Relaxed structures: Fm-3m RbBr(100) on P63mc CdS(11-20)

2 cells of RbBr(100) on 1 of CdS(11-20), with [010] along [0001]; the film is strained by +4.8% and −1.4% in the plane and −0.1% along its normal. The learned potential PET-MAD placed the film on the substrate, for up to three pairs of terminations. DFT then relaxed up to 6 Å on each side of the interface, with the rest of the substrate held and the rest of the film rigid, and the same atoms of each slab alone.

The interface (12 Br, 18 Cd, 12 Rb and 18 S atoms), relaxed in r2SCAN+rVV10:
60
Lattice="6.7608 0 0 0 7.1867 0 0 0 50.4" pbc="T T F"
S 0.743 2.268 6.829
S 4.123 4.918 6.833
Cd 3.047 2.802 7.448
Cd 6.428 4.382 7.447
Cd 6.753 1.165 8.951
Cd 3.371 6.02 8.954
S 4.187 1.238 9.051
S 0.806 5.948 9.05
S 0.809 2.373 11.072
Cd 3.357 2.417 11.144
S 4.19 4.813 11.074
Cd 6.738 4.767 11.144
Cd 0.003 1.198 13.169
S 4.223 1.198 13.169
S 0.842 5.989 13.169
Cd 3.383 5.989 13.169
S 0.842 2.396 15.244
Cd 3.383 2.396 15.244
Cd 0.003 4.791 15.244
S 4.223 4.791 15.244
Cd 0.003 1.198 17.319
S 4.223 1.198 17.319
S 0.842 5.989 17.319
Cd 3.383 5.989 17.319
S 0.852 2.396 19.377
Cd 3.401 2.39 19.398
Cd 0.02 4.789 19.392
S 4.23 4.787 19.374
Cd 0.008 1.194 21.443
Cd 3.387 5.992 21.44
S 4.218 1.207 21.488
S 0.833 5.978 21.483
Cd 3.246 2.609 23.339
Cd 6.617 4.579 23.333
S 0.799 2.309 23.529
S 4.174 4.888 23.534
Br 3.678 1.821 26.259
Br 0.287 5.315 26.283
Rb 0.266 1.624 26.519
Rb 3.631 5.482 26.536
Rb 3.683 1.791 29.828
Rb 0.299 5.333 29.823
Br 0.306 1.759 29.897
Br 3.682 5.39 29.912
Rb 0.28 1.786 33.296
Br 3.661 1.786 33.296
Br 0.28 5.379 33.296
Rb 3.661 5.379 33.296
Br 0.28 1.786 36.723
Rb 3.661 1.786 36.723
Rb 0.28 5.379 36.723
Br 3.661 5.379 36.723
Rb 0.291 1.794 40.159
Br 3.657 1.783 40.152
Br 0.277 5.377 40.152
Rb 3.672 5.388 40.159
Br 0.28 1.783 43.571
Rb 3.661 1.786 43.568
Rb 0.281 5.379 43.568
Br 3.661 5.377 43.571

The strained slab of Fm-3m RbBr(100) alone (12 Br and 12 Rb atoms), relaxed in r2SCAN+rVV10:
24
Lattice="6.7608 0 0 0 7.1867 0 0 0 30.24" pbc="T T F"
Rb 0.283 1.786 6.556
Br 3.663 1.795 6.567
Br 0.281 5.391 6.554
Rb 3.656 5.393 6.575
Br 0.281 1.801 9.969
Rb 3.662 1.799 9.974
Rb 0.273 5.392 9.964
Br 3.66 5.388 9.983
Rb 0.28 1.786 13.412
Br 3.661 1.786 13.412
Br 0.28 5.379 13.412
Rb 3.661 5.379 13.412
Br 0.28 1.786 16.838
Rb 3.661 1.786 16.838
Rb 0.28 5.379 16.838
Br 3.661 5.379 16.838
Rb 0.291 1.794 20.274
Br 3.657 1.783 20.268
Br 0.277 5.377 20.268
Rb 3.672 5.388 20.274
Br 0.28 1.783 23.686
Rb 3.661 1.786 23.684
Rb 0.281 5.379 23.684
Br 3.661 5.377 23.686
